Relaxed structures from a DFT study of interstitial Mo in ScAl7N8 (Cm)

They can include metastable forms and reference structures, such as a clean host or a free molecule. Learned potentials proposed many of the starting structures, and made any amorphous part.

A periodic cell (Al56MoN64Sc8, charge +5, atomic moments summing to 0.9 μB), relaxed in r2SCAN:
129
Lattice="-10.0372 -6.3218 -0.0035 10.0372 -6.3218 0.0035 0.0141 -6.3218 10.9645" pbc="T T T"
N -2.953 -9.482 0.005
N 1.995 -9.485 0.016
N -7.97 -6.331 0.003
Al 5.07 -6.33 0.029
N 7.022 -6.329 0.016
Sc -5.025 -3.168 0.005
N 1.988 -3.171 0.017
Sc 5.009 -3.173 0.023
Sc -0.009 -0.008 0.006
Al 0.056 -9.494 0.056
Al -5.057 -6.326 0.108
N -3.099 -6.331 0.145
Al 0.049 -3.168 0.053
Al -2.467 -11.057 0.946
Al 2.538 -11.083 0.945
Al 2.562 -7.885 0.923
Al 7.574 -7.923 0.93
Al 2.56 -4.763 0.939
N -0.589 -10.97 0.994
N -0.582 -7.988 0.983
Al -7.497 -7.901 0.953
Al -2.467 -7.942 0.985
N -5.621 -7.831 1.008
N 4.443 -7.811 0.978
N -5.626 -4.825 1.008
N 4.442 -4.849 0.98
Al -2.459 -4.727 0.971
N -0.576 -4.683 0.975
N -0.588 -1.688 0.988
Al -4.995 -11.064 2.728
Al 0.02 -11.049 2.734
Al 0.036 -7.916 2.742
N 1.934 -7.911 2.733
Al 5.049 -7.892 2.727
Al -4.982 -4.777 2.744
Al 0.066 -4.745 2.734
N 1.954 -4.729 2.746
Al 0.048 -1.614 2.725
N -3.077 -11.071 2.776
N 1.914 -11.066 2.76
N -8.104 -7.911 2.759
Al -4.99 -7.889 2.755
N -3.072 -7.886 2.766
N 6.958 -7.9 2.778
N -3.075 -4.778 2.755
Al 2.557 -9.484 3.528
Al 7.588 -9.52 3.504
N 4.404 -6.325 3.508
N -0.593 -3.179 3.539
N -0.55 -12.657 3.642
Al 2.533 -12.653 3.62
Al -2.438 -12.641 3.603
Al -7.476 -9.48 3.642
Al -2.494 -9.457 3.616
N -0.593 -9.486 3.599
N 4.464 -9.492 3.609
N -5.633 -6.322 3.566
Al 2.52 -6.32 3.585
N -5.564 -9.484 3.651
Al -2.396 -6.333 3.651
N -0.479 -6.327 3.661
Al 0.092 -12.672 5.379
N 7.196 -9.673 5.41
N -3.094 -9.356 5.429
Sc 4.86 -6.252 5.433
N 1.953 -12.652 5.492
Sc 0.122 -9.554 5.476
Al 4.382 -9.561 5.453
N -8.012 -9.46 5.483
N 2.31 -9.481 5.496
Sc 9.983 -9.459 5.494
Al -5.047 -9.407 5.467
Sc -4.937 -6.33 5.471
N -2.865 -6.349 5.481
Al 0.097 -6.342 5.478
N 2.111 -6.317 5.494
N -2.98 -12.613 5.581
Al -2.684 -10.828 6.333
Mo 6.948 -8.151 6.302
Al 2.57 -14.238 6.428
Al -7.482 -10.997 6.437
Al -2.388 -7.881 6.415
N -0.468 -7.881 6.434
N -0.717 -14.073 6.51
N -0.694 -11.221 6.492
Al 2.565 -11.164 6.491
Al 7.694 -11.226 6.485
N 4.42 -11.04 6.503
N -5.569 -10.91 6.465
N -5.608 -7.954 6.47
N 4.74 -8.039 6.473
Al 2.51 -7.864 6.468
N -0.482 -4.862 6.468
Al -1.576 -12.661 7.279
N 1.953 -14.215 8.24
Al -9.941 -11.111 8.242
N -8.044 -11.077 8.245
N -3.03 -11.131 8.188
Al 5.085 -11.067 8.241
Al -5.008 -11.035 8.23
N 6.998 -11.048 8.228
Al -4.952 -7.918 8.218
N -3.029 -7.937 8.212
Al 0.075 -7.884 8.238
Al 0.103 -14.316 8.283
Al -5.049 -14.246 8.337
N -3.074 -14.201 8.279
N 1.937 -11.092 8.258
Al 0.088 -11.002 8.296
N 2.01 -7.889 8.251
N -0.748 -12.659 8.943
N -5.6 -9.477 9.022
N 4.411 -9.508 9.031
N -0.594 -6.338 9.014
Al 2.555 -15.81 9.143
N 4.532 -12.652 9.145
Al 7.559 -12.668 9.138
Al -2.383 -15.87 9.194
N -0.495 -15.841 9.159
Al 2.628 -12.665 9.16
Al -7.44 -12.626 9.172
N -5.497 -12.631 9.17
Al -2.404 -9.466 9.156
N -0.494 -9.471 9.155
Al 2.535 -9.496 9.158
Al -2.705 -12.611 9.367
Sc 0.003 -12.66 10.937
N 2.06 -12.647 10.95
N -2.93 -9.509 10.956

A periodic cell (Al56MoN64Sc8, charge +4), relaxed in r2SCAN:
129
Lattice="-10.0372 -6.3218 -0.0035 10.0372 -6.3218 0.0035 0.0141 -6.3218 10.9645" pbc="T T T"
N -2.954 -9.481 0.005
N 1.988 -9.484 0.016
Sc 5.006 -9.489 0.011
N -7.981 -6.331 0.006
Al 5.064 -6.329 0.034
N 7.017 -6.324 0.019
Sc 10.019 -6.326 0.009
N 1.982 -3.171 0.024
Sc 5.007 -3.174 0.029
Al 0.047 -9.491 0.051
Al -5.059 -6.323 0.099
N -3.098 -6.323 0.134
Al 0.042 -3.167 0.05
Al 2.532 -11.082 0.945
Al 2.554 -7.885 0.932
Al 7.569 -7.915 0.939
Al 2.553 -4.766 0.947
Al -2.472 -11.053 0.953
N -0.594 -10.965 0.995
N -0.587 -7.984 0.982
Al -7.5 -7.9 0.954
Al -2.474 -7.936 0.98
N -5.624 -7.827 1.008
N 4.438 -7.811 0.986
N 4.437 -4.851 0.991
N -5.633 -4.825 1.007
Al -2.465 -4.725 0.967
N -0.58 -4.684 0.972
N -0.592 -1.686 0.989
Al -4.998 -11.075 2.743
Al 0.018 -11.045 2.736
Al 0.029 -7.913 2.746
N 1.927 -7.91 2.739
Al 5.046 -7.892 2.74
Al -4.99 -4.775 2.745
N -3.084 -4.778 2.744
Al 0.057 -4.751 2.737
Al 0.043 -1.616 2.727
N -3.076 -11.073 2.784
N 1.911 -11.069 2.757
N -8.106 -7.915 2.759
Al -4.994 -7.891 2.757
N -3.078 -7.887 2.762
N 6.96 -7.891 2.786
N 1.947 -4.737 2.753
Al 2.548 -9.486 3.538
Al 7.576 -9.523 3.507
N 4.402 -6.331 3.531
N -0.6 -3.182 3.533
N -0.536 -12.656 3.64
Al 2.529 -12.655 3.621
Al -2.425 -12.636 3.64
Al -7.481 -9.486 3.646
Al -2.499 -9.456 3.622
N -0.597 -9.484 3.602
N 4.451 -9.494 3.609
N -5.638 -6.324 3.563
Al 2.521 -6.325 3.616
N -5.569 -9.485 3.651
Al -2.414 -6.33 3.653
N -0.501 -6.328 3.664
Al 0.1 -12.668 5.382
N 7.136 -9.714 5.371
N -3.105 -9.351 5.432
Sc 4.985 -6.298 5.443
N 1.962 -12.658 5.493
Al 4.388 -9.557 5.461
N -8.011 -9.474 5.483
Sc 0.124 -9.531 5.488
N 2.295 -9.489 5.493
Sc 9.982 -9.473 5.489
Al -5.058 -9.431 5.474
N -2.892 -6.352 5.482
Sc -4.961 -6.335 5.472
Al 0.086 -6.347 5.487
N 2.058 -6.328 5.5
N -2.905 -12.567 5.608
Al -2.67 -10.819 6.337
Mo 6.937 -8.204 6.29
Al 2.558 -14.249 6.43
Al -7.48 -11.026 6.425
Al -2.41 -7.877 6.418
N -0.504 -7.874 6.444
N -0.682 -14.084 6.505
N -0.664 -11.208 6.5
Al 2.554 -11.158 6.49
Al 7.667 -11.217 6.476
N 4.408 -11.046 6.507
N -5.573 -10.946 6.457
N -5.623 -7.97 6.472
N 4.601 -8.026 6.503
Al 2.578 -7.857 6.476
N -0.51 -4.864 6.469
Al -1.588 -12.679 7.237
N 1.95 -14.214 8.247
Al -9.955 -11.108 8.236
N -8.057 -11.079 8.242
N -3.039 -11.104 8.196
Al 5.075 -11.057 8.242
Al -5.015 -11.04 8.224
N 6.986 -11.037 8.228
Al -4.967 -7.919 8.221
N -3.047 -7.928 8.217
Al 0.068 -7.88 8.234
Al 0.096 -14.312 8.273
Al -5.045 -14.243 8.33
N -3.087 -14.172 8.301
N 1.935 -11.092 8.265
Al 0.081 -11 8.288
N 1.991 -7.89 8.253
N -0.751 -12.652 8.924
N -5.61 -9.481 9.023
N 4.407 -9.506 9.046
N -0.605 -6.334 9.017
Al 2.545 -15.815 9.139
Al 7.549 -12.657 9.138
N 4.527 -12.65 9.149
Al -2.398 -15.839 9.178
N -0.503 -15.835 9.157
Al 2.622 -12.66 9.163
Al -7.449 -12.629 9.17
N -5.515 -12.627 9.176
Al -2.415 -9.46 9.157
N -0.505 -9.467 9.157
Al 2.53 -9.49 9.159
Al -2.702 -12.607 9.349
Sc -0.007 -12.659 10.923
N 2.054 -12.649 10.954
N -2.937 -9.5 10.962

A periodic cell (Al28MoN32Sc4, charge +1, atomic moments summing to 0.9 μB), relaxed in r2SCAN:
65
Lattice="-5.0116 6.3218 5.4805 5.0116 6.3218 -5.4805 -5.0257 6.3218 -5.484" pbc="T T T"
Al 0.014 11.023 -8.221
N -0.639 9.476 -7.403
Al -2.557 12.634 -7.417
N -0.633 12.608 -7.383
Al -2.514 9.466 -7.32
Al 0.03 6.368 -5.45
N -3.079 9.432 -5.487
Al -4.995 9.459 -5.512
Sc 0.024 9.529 -5.489
N 2.092 9.508 -5.491
N -2.845 12.624 -5.481
Al -4.946 15.828 -5.46
N -2.994 15.847 -5.475
Al -0.853 12.539 -5.42
Al -2.455 7.873 -4.569
Al 2.514 7.915 -4.59
N -5.659 7.974 -4.622
N -0.576 7.865 -4.518
N -5.503 10.901 -4.45
Al -2.616 10.941 -4.469
Al -2.562 14.285 -4.487
N -5.603 17.285 -4.506
N -0.736 11.053 -4.42
N -5.458 14.364 -4.45
Al -5.074 7.87 -2.938
N 1.938 4.715 -2.752
N -3.055 7.876 -2.764
Al 0.044 7.918 -2.762
N 1.943 7.91 -2.768
N -3.087 4.712 -2.719
Al 0.057 4.765 -2.73
Al -4.974 10.993 -2.679
N -3.097 11.02 -2.663
Al 0.045 11.064 -2.741
Al -4.961 14.235 -2.677
N -3.07 14.231 -2.681
N -0.485 6.343 -1.953
N -0.619 12.631 -1.979
N -0.511 3.165 -1.864
Al -2.35 6.234 -1.877
N -5.585 9.365 -1.891
Al -7.505 9.46 -1.855
Al -2.421 3.162 -1.825
Al -2.4 9.485 -1.809
N -0.5 9.479 -1.804
Al -7.451 12.624 -1.836
N -5.538 12.613 -1.816
Al -2.499 12.627 -1.838
Mo -4.119 7.678 -0.778
Sc -0.01 12.613 -0.052
N -2.527 6.322 0.029
Sc -0.078 6.313 0.033
N -2.954 9.448 0.034
N -3.037 12.623 0.01
N -7.987 12.655 -0.029
Sc -5.162 9.653 0.13
Al -2.456 11.025 0.931
Al -2.37 4.714 0.951
N -5.663 7.839 0.991
Al -2.308 7.922 1.035
Al -7.521 11.139 0.96
N -5.67 11.32 1.067
N -3.045 4.728 2.741
Al -4.959 7.868 2.724
N -3.051 7.873 2.766

A periodic cell (Al28MoN32Sc4, charge +3, atomic moments summing to 2.6 μB), relaxed in r2SCAN:
65
Lattice="-5.0116 6.3218 5.4805 5.0116 6.3218 -5.4805 -5.0257 6.3218 -5.484" pbc="T T T"
Al 0.029 11.056 -8.223
N -0.614 9.528 -7.371
Al -2.467 9.504 -7.32
Al -2.435 12.638 -7.28
N -0.506 12.627 -7.277
Al -2.496 15.757 -7.318
N -3.113 9.348 -5.537
N 2.086 9.441 -5.496
N -3.169 15.891 -5.542
Sc 0.003 9.513 -5.445
N -3.072 12.632 -5.435
Al -0.106 6.288 -5.296
N 1.844 6.299 -5.343
Al -2.866 10.892 -4.651
Al -3.373 14.349 -4.628
N -0.614 7.849 -4.485
N -5.639 7.921 -4.49
Al -2.478 7.852 -4.541
Al 2.526 7.877 -4.508
N -5.512 10.875 -4.522
N -0.576 11.22 -4.485
N -5.407 14.346 -4.54
N -5.65 17.34 -4.482
Mo -1.658 12.777 -3.614
N -3.119 11.065 -2.759
N -3.085 4.689 -2.743
Al 0.044 4.711 -2.748
N 1.942 4.742 -2.687
Al -4.994 7.879 -2.743
N -3.091 7.911 -2.744
Al 0.045 7.881 -2.746
N 1.94 7.866 -2.696
Al -5.065 10.935 -2.744
Al 0.188 11.013 -2.727
N -3.182 14.224 -2.719
Al -5.148 14.29 -2.68
N -0.617 6.297 -2.037
N -0.406 12.653 -1.998
N -0.504 3.113 -1.852
Al -2.481 6.298 -1.947
N -5.637 9.42 -1.906
Al -2.435 9.474 -1.866
N -0.537 9.494 -1.891
Al -2.425 3.135 -1.846
Al -7.396 12.595 -1.811
N -5.393 12.601 -1.791
Al -3.296 12.624 -1.662
Sc -0.205 6.237 -0.096
Al -4.752 6.288 -0.07
Al -0.11 9.62 -0.069
Al -0.035 3.033 -0.018
N -2.807 6.281 -0.026
Sc -4.987 9.41 0.016
N -2.873 9.478 -0.02
N -7.904 12.612 -0.014
Al -2.39 4.642 0.923
Al -2.387 7.925 0.903
Al -7.499 11.035 0.936
N -5.293 7.709 1.028
N -5.63 11.053 0.999
Al -2.488 11.055 0.981
N -2.944 4.719 2.727
N -2.828 7.877 2.745
Al -4.709 7.943 2.793
Sc -4.986 6.308 5.452

A periodic cell (Al28MoN32Sc4, charge +5, atomic moments summing to 0.9 μB), relaxed in r2SCAN:
65
Lattice="-5.0116 6.3218 5.4805 5.0116 6.3218 -5.4805 -5.0257 6.3218 -5.484" pbc="T T T"
Sc -0.026 12.627 -10.926
Al 0.081 11.093 -8.219
N -0.716 9.423 -7.53
N -0.566 12.621 -7.393
Al -2.455 12.671 -7.36
Al -2.754 9.548 -7.137
Al -4.667 15.907 -5.682
Al -0.151 12.491 -5.572
Al 0 6.392 -5.465
N 1.948 6.413 -5.526
Sc -0.027 9.48 -5.501
N 2.048 9.491 -5.516
Sc -4.975 12.619 -5.525
N -2.876 12.639 -5.498
N -2.807 15.836 -5.514
Al -5.04 9.494 -5.404
N -3.1 9.491 -5.37
Al 2.543 7.956 -4.56
Al -2.384 14.191 -4.567
Al -2.487 7.898 -4.505
N -0.61 7.851 -4.506
N -5.616 7.975 -4.516
N -5.616 11.023 -4.514
Al -2.492 11.059 -4.481
N -0.634 11.097 -4.491
N -5.187 14.409 -4.474
N -5.714 17.147 -4.517
N -3.066 4.721 -2.772
Al -4.965 7.917 -2.766
Al 0.034 7.893 -2.762
N 1.932 7.897 -2.758
Al -4.959 11.056 -2.766
Al 0.06 11.086 -2.771
N 1.945 4.733 -2.748
Al 0.016 4.79 -2.725
N -3.069 7.917 -2.694
N -3.058 11.049 -2.672
N -2.889 14.24 -2.732
Al -4.707 14.118 -2.553
Al -7.465 9.494 -1.979
N -5.611 9.489 -2.032
Al -2.509 6.323 -1.855
N -0.62 6.339 -1.926
N -0.558 12.63 -1.907
Al -2.381 3.208 -1.814
N -0.466 3.2 -1.804
Al -2.409 9.467 -1.825
N -0.488 9.493 -1.828
Al -7.434 12.632 -1.839
N -5.521 12.643 -1.832
Al -2.426 12.612 -1.835
N -3.172 6.2 -0.08
Sc -5.222 9.585 -0.095
N -7.976 12.664 -0.022
N -3 9.432 0.115
Al -3.489 7.707 0.832
Al -2.48 4.733 0.907
Al -7.408 11.155 0.942
Al -2.722 11.232 0.887
N -5.406 7.781 0.952
N -5.53 11.227 0.991
Mo -1.512 9.071 1.594
N -3.058 4.786 2.72
N -3.048 7.971 2.684
Al -5.088 7.909 2.838

A periodic cell (Al28MoN32Sc4, charge +5, atomic moments summing to 0.9 μB), relaxed in r2SCAN:
65
Lattice="-5.0116 6.3218 5.4805 5.0116 6.3218 -5.4805 -5.0257 6.3218 -5.484" pbc="T T T"
Al -0.167 11.195 -8.049
N -0.574 9.482 -7.45
Al -2.506 9.482 -7.287
Al -2.474 12.7 -7.279
N -0.558 12.741 -7.237
N -2.969 6.332 -5.482
N 2.026 6.339 -5.471
N -3.019 9.482 -5.466
N 2.06 9.482 -5.47
N -2.969 12.633 -5.482
Al 0.098 6.339 -5.44
Al -4.967 9.482 -5.437
Sc -0.005 9.482 -5.444
N -2.807 15.804 -5.382
Al -2.472 7.902 -4.573
Al -2.472 11.062 -4.573
N -0.594 7.783 -4.518
Al 2.564 7.936 -4.526
N -5.602 7.978 -4.509
N -5.602 10.987 -4.509
N -0.594 11.181 -4.518
Al -2.218 13.951 -4.501
N -5.575 14.416 -4.436
N -5.575 17.191 -4.437
Mo -4.024 15.804 -4.047
N -3.149 4.654 -2.805
Al -5.004 7.929 -2.762
N -3.117 7.873 -2.774
Al 0.011 7.871 -2.763
Al -5.004 11.035 -2.762
N -3.117 11.091 -2.774
Al 0.011 11.092 -2.764
N -3.149 14.311 -2.805
Al 0.093 4.748 -2.672
N 2.004 4.769 -2.676
N 1.917 7.902 -2.713
Al -5.179 14.092 -2.567
Al -2.561 9.482 -2.044
N -0.643 9.482 -1.959
N -0.646 6.302 -1.943
Al -7.491 9.482 -1.932
N -5.625 9.482 -1.944
N -0.646 12.662 -1.943
N -0.487 3.16 -1.81
Al -2.508 6.365 -1.829
N -5.569 12.545 -1.756
Al -7.485 12.585 -1.798
Al -2.508 12.599 -1.829
Al -2.356 3.16 -1.729
Al -0.939 9.482 -0.184
Al -4.913 6.303 0.04
N -2.986 6.304 0.009
Sc -0.014 6.335 0.002
Sc -4.964 9.482 -0.039
N -2.815 9.482 -0.033
Sc -0.014 12.629 0.002
Al -2.448 4.707 0.954
N -5.429 7.811 1.014
Al -2.576 7.842 1.005
Al -2.576 11.122 1.005
N -5.43 11.153 1.015
Al -7.23 11.334 0.979
N -3.094 4.741 2.767
Al -4.919 7.893 2.808
N -3.007 7.873 2.805

A periodic cell (Al28MoN32Sc4, charge +6), relaxed in HSE06:
65
Lattice="-5.0116 6.3218 5.4805 5.0116 6.3218 -5.4805 -5.0257 6.3218 -5.484" pbc="T T T"
Al -0.737 10.988 -8.149
N -0.67 9.362 -7.385
Al -2.532 9.29 -7.266
N -0.565 12.622 -7.313
Al -2.468 12.735 -7.257
Sc -0.051 9.398 -5.475
Al -5.04 9.472 -5.452
N -3.11 9.468 -5.493
N 2.017 9.454 -5.535
N -3.023 12.623 -5.5
Al -0.032 12.553 -5.451
N -2.762 15.722 -5.502
Al -2.676 7.965 -4.576
Al -2.51 11.048 -4.59
N -0.726 7.607 -4.513
N -5.595 7.979 -4.509
Al 2.559 7.984 -4.534
N -5.658 10.968 -4.548
N -0.635 11.056 -4.535
Al -2.417 14.08 -4.518
N -5.758 14.211 -4.491
N -5.274 17.14 -4.5
Al -1.339 5.967 -3.814
N -2.79 4.718 -2.868
N -3.111 7.81 -2.763
Al -5.021 7.858 -2.755
N 1.892 7.877 -2.764
Al -5.024 11.006 -2.806
N -3.14 11.021 -2.801
Al -0.004 11.02 -2.775
Al -5.015 14.201 -2.797
N -3.103 14.228 -2.78
N 2.203 4.7 -2.68
Al 0.021 7.916 -2.714
Al 0.278 4.602 -2.548
N -0.688 6.224 -2.058
N -5.614 9.435 -1.972
Al -7.485 9.452 -1.954
Al -2.572 9.461 -1.966
Al -2.518 12.598 -2.009
N -0.651 12.578 -2.009
N -0.651 9.437 -1.883
Al -7.449 12.532 -1.866
N -5.543 12.594 -1.857
Al -2.379 3.054 -1.826
N -0.476 3.086 -1.826
Al -2.662 6.329 -1.702
Al -4.759 12.711 -0.197
Sc -0.505 12.624 -0.058
N -2.834 12.672 -0.065
N -3.121 6.243 0.047
Sc -0.066 6.305 -0.027
Sc -5.138 9.429 -0.03
N -2.854 9.447 -0.017
Al -0.845 9.359 -0.042
N -7.983 12.455 0.111
Al -2.506 4.673 0.929
Mo -8.396 10.813 0.893
Al -3.055 11.069 0.917
N -5.558 7.755 0.968
Al -2.609 7.77 1.023
N -4.996 11.221 1.031
Al -4.986 7.803 2.741
N -3.106 4.688 2.752
N -3.114 7.77 2.822

A periodic cell (Al28MoN32Sc4, charge +5, net moment 1 μB), relaxed in HSE06:
65
Lattice="-5.0116 6.3218 5.4805 5.0116 6.3218 -5.4805 -5.0257 6.3218 -5.484" pbc="T T T"
Al -0.454 10.998 -8.146
N -0.648 9.376 -7.384
Al -2.48 15.75 -7.449
Al -2.518 9.356 -7.291
N -0.551 12.629 -7.298
Al -2.462 12.676 -7.281
Sc -0.044 9.397 -5.462
N 2.019 9.445 -5.506
N -3.112 9.484 -5.503
N -3.025 12.609 -5.51
N -2.739 15.647 -5.545
Al -0.023 12.555 -5.434
N -2.94 6.168 -5.325
Al 2.571 7.933 -4.555
Al -2.673 7.984 -4.585
N -5.653 10.983 -4.555
Al -2.515 11.051 -4.584
N -0.717 7.635 -4.517
N -5.595 7.979 -4.512
N -0.635 11.059 -4.525
Al -2.403 14.052 -4.524
N -5.754 14.212 -4.5
N -5.348 17.178 -4.526
Al -1.422 5.987 -3.892
N -2.973 4.703 -2.765
N -3.122 7.829 -2.764
N 1.895 7.845 -2.773
Al -5.026 7.872 -2.76
Al -5.021 11.02 -2.808
N -3.134 11.031 -2.791
Al -0.006 11.014 -2.762
Al -5.015 14.194 -2.801
N -3.1 14.224 -2.785
N 2.112 4.703 -2.675
Al 0.015 7.896 -2.733
Al 0.215 4.607 -2.592
N -0.754 6.214 -2.097
N -5.616 9.447 -1.985
Al -2.574 9.463 -1.961
Al -2.496 12.601 -1.961
N -0.64 12.576 -1.994
N -0.653 9.422 -1.885
N -5.549 12.601 -1.865
Al -2.411 3.059 -1.808
N -0.512 3.089 -1.83
Al -7.45 12.541 -1.821
Al -2.688 6.33 -1.706
Al -4.774 12.705 -0.197
Sc -0.074 6.312 -0.062
Sc -0.209 12.643 -0.064
N -2.886 12.678 -0.074
Al -0.022 3.158 0.023
Sc -5.143 9.429 -0.036
N -2.866 9.448 -0.013
Al -0.86 9.382 -0.034
N -3.117 6.249 0.06
Al -2.503 4.673 0.943
Mo -8.383 10.69 0.918
Al -3.005 11.089 0.926
N -5.545 7.75 0.981
Al -2.608 7.776 1.036
N -5.061 11.218 1.004
Al -4.986 7.81 2.75
N -3.105 4.691 2.766
N -3.106 7.79 2.842

A periodic cell (Al28MoN32Sc4, charge +4), relaxed in HSE06:
65
Lattice="-5.0116 6.3218 5.4805 5.0116 6.3218 -5.4805 -5.0257 6.3218 -5.484" pbc="T T T"
Al -0.128 11.199 -8.075
N -0.559 9.482 -7.456
Al -2.494 9.482 -7.305
Al -2.469 12.694 -7.279
N -0.557 12.735 -7.235
N -2.965 6.335 -5.479
N 2.016 6.343 -5.472
N -3.021 9.482 -5.479
Sc 0 9.482 -5.46
N 2.057 9.482 -5.477
N -2.965 12.629 -5.479
Sc -5.031 12.663 -5.477
Al 0.092 6.342 -5.435
Al -4.979 9.482 -5.444
N -2.756 15.804 -5.377
Al -2.469 7.908 -4.573
Al -2.469 11.056 -4.573
N -0.587 7.8 -4.516
Al 2.562 7.937 -4.53
N -5.6 7.973 -4.513
N -5.601 10.991 -4.513
N -0.588 11.164 -4.516
Al -2.229 13.952 -4.481
N -5.605 14.375 -4.436
N -5.605 17.233 -4.437
Mo -4.031 15.804 -4.123
N -3.144 4.672 -2.795
Al -5.005 7.928 -2.761
N -3.117 7.871 -2.776
Al 0.005 7.877 -2.754
Al -5.005 11.036 -2.761
N -3.117 11.093 -2.776
Al 0.005 11.087 -2.754
N -3.144 14.292 -2.795
Al 0.084 4.755 -2.669
N 1.989 4.771 -2.674
N 1.919 7.905 -2.71
Al -5.142 14.086 -2.594
Al -2.569 9.482 -2.035
N -0.644 6.311 -1.928
Al -7.479 9.482 -1.925
N -5.61 9.482 -1.933
N -0.653 9.482 -1.941
N -0.645 12.653 -1.928
Al -2.385 3.16 -1.763
N -0.501 3.16 -1.814
Al -2.515 6.345 -1.838
Al -7.481 12.592 -1.798
N -5.569 12.55 -1.754
Al -2.516 12.619 -1.838
Al -0.921 9.482 -0.147
Al -4.92 6.3 0.045
N -2.995 6.299 0.008
Sc -4.973 9.482 -0.02
N -2.822 9.482 -0.04
Sc -0.006 12.623 0.007
Al -2.45 4.705 0.95
N -5.434 7.806 1.017
Al -2.563 7.837 1.007
Al -2.563 11.127 1.007
N -5.434 11.158 1.017
Al -7.241 11.333 0.999
N -3.093 4.737 2.77
Al -4.928 7.887 2.812
N -3.022 7.871 2.806

A periodic cell (Al28MoN32Sc4, charge +3, net moment 3 μB), relaxed in HSE06:
65
Lattice="-5.0116 6.3218 5.4805 5.0116 6.3218 -5.4805 -5.0257 6.3218 -5.484" pbc="T T T"
Al -0.15 11.242 -8.082
N -0.548 9.482 -7.499
Al -2.5 9.482 -7.318
Al -2.482 12.711 -7.275
N -0.569 12.757 -7.231
N -2.946 6.308 -5.471
N 2.008 6.358 -5.484
N -3.001 9.482 -5.481
Sc 0.01 9.482 -5.484
N 2.065 9.482 -5.476
Sc -5.012 12.677 -5.477
N -2.946 12.656 -5.471
Sc -5.012 18.931 -5.477
Al 0.088 6.344 -5.43
Al -4.961 9.482 -5.444
N -2.641 15.804 -5.38
Al -2.457 7.885 -4.573
Al -2.457 11.08 -4.573
Al -2.242 14.096 -4.562
N -0.577 7.818 -4.524
Al 2.568 7.938 -4.525
N -5.59 7.971 -4.523
N -5.59 10.994 -4.523
N -0.577 11.146 -4.524
N -5.663 14.344 -4.455
N -5.663 17.264 -4.455
Mo -4.154 15.804 -3.905
N -3.114 4.702 -2.78
Al -5.001 7.939 -2.768
N -3.111 7.867 -2.781
Al 0.014 7.888 -2.758
Al -5.001 11.025 -2.768
N -3.111 11.097 -2.78
Al 0.014 11.076 -2.758
N -3.113 14.262 -2.78
Al 0.081 4.77 -2.668
N 1.988 4.778 -2.667
N 1.923 7.917 -2.714
Al -5.161 14.044 -2.602
N -5.597 9.482 -1.956
Al -2.587 9.482 -2.027
Al -2.498 6.331 -1.853
N -0.624 6.329 -1.92
N -0.661 9.482 -1.941
Al -2.498 12.633 -1.853
N -0.624 12.635 -1.92
Al -2.365 3.16 -1.753
N -0.487 3.16 -1.813
Al -7.495 9.482 -1.828
N -5.581 12.529 -1.751
Al -7.493 12.575 -1.795
Al -0.934 9.482 -0.15
N -3.003 6.284 -0.003
Sc -5.05 9.482 -0.013
N -2.848 9.482 -0.043
Al -4.923 6.298 0.051
Al -7.253 11.19 0.918
Al -2.444 4.704 0.956
N -5.411 7.784 1.03
Al -2.592 7.829 0.996
Al -2.592 11.135 0.996
N -5.411 11.18 1.03
N -3.089 4.726 2.766
Al -4.93 7.872 2.812
N -3.024 7.864 2.814

A periodic cell (Al28MoN32Sc4, charge +2, net moment 2 μB), relaxed in HSE06:
65
Lattice="-5.0116 6.3218 5.4805 5.0116 6.3218 -5.4805 -5.0257 6.3218 -5.484" pbc="T T T"
Al -0.118 11.247 -8.114
N -0.557 9.482 -7.513
Al -2.504 9.482 -7.33
Al -2.489 12.7 -7.28
N -0.579 12.75 -7.235
N -2.95 6.316 -5.473
N 1.98 6.363 -5.485
Al -4.985 9.482 -5.458
N -3.018 9.482 -5.488
Sc -0.004 9.482 -5.503
N 2.049 9.482 -5.486
N -2.95 12.648 -5.473
Sc -5.02 12.682 -5.471
Sc -5.02 18.926 -5.471
Al 0.065 6.349 -5.433
N -2.591 15.804 -5.392
Al -2.47 7.891 -4.569
Al -2.47 11.073 -4.569
N -0.59 7.827 -4.52
Al 2.552 7.938 -4.534
N -5.604 7.975 -4.526
N -5.604 10.989 -4.526
N -0.59 11.137 -4.52
Al -2.27 14.096 -4.549
N -5.723 14.287 -4.438
N -5.723 17.32 -4.438
Mo -4.175 15.804 -3.956
N -3.109 4.738 -2.766
Al -5.009 7.936 -2.77
N -3.121 7.877 -2.776
Al 0.002 7.895 -2.752
Al -5.009 11.028 -2.77
N -3.121 11.087 -2.776
Al 0.002 11.069 -2.752
N -3.109 14.226 -2.766
Al 0.054 4.772 -2.664
N 1.954 4.776 -2.663
N 1.915 7.917 -2.716
Al -5.13 14.039 -2.634
N -5.597 9.482 -1.964
Al -2.592 9.482 -1.996
Al -2.511 6.332 -1.852
N -0.635 6.34 -1.915
N -0.674 9.482 -1.93
Al -2.511 12.632 -1.852
N -0.635 12.624 -1.915
Al -2.419 3.16 -1.794
N -0.523 3.16 -1.82
Al -7.494 9.482 -1.827
N -5.591 12.536 -1.754
Al -7.501 12.585 -1.799
Al -0.896 9.482 -0.11
Al -4.946 6.293 0.048
N -3.032 6.279 -0.004
Sc -5.093 9.482 -0.004
N -2.861 9.482 -0.036
Al -2.459 4.704 0.946
Al -7.281 11.19 0.932
N -5.431 7.772 1.035
Al -2.609 7.826 0.995
Al -2.609 11.138 0.995
N -5.432 11.191 1.035
N -3.097 4.725 2.764
Al -4.957 7.87 2.816
N -3.058 7.866 2.817
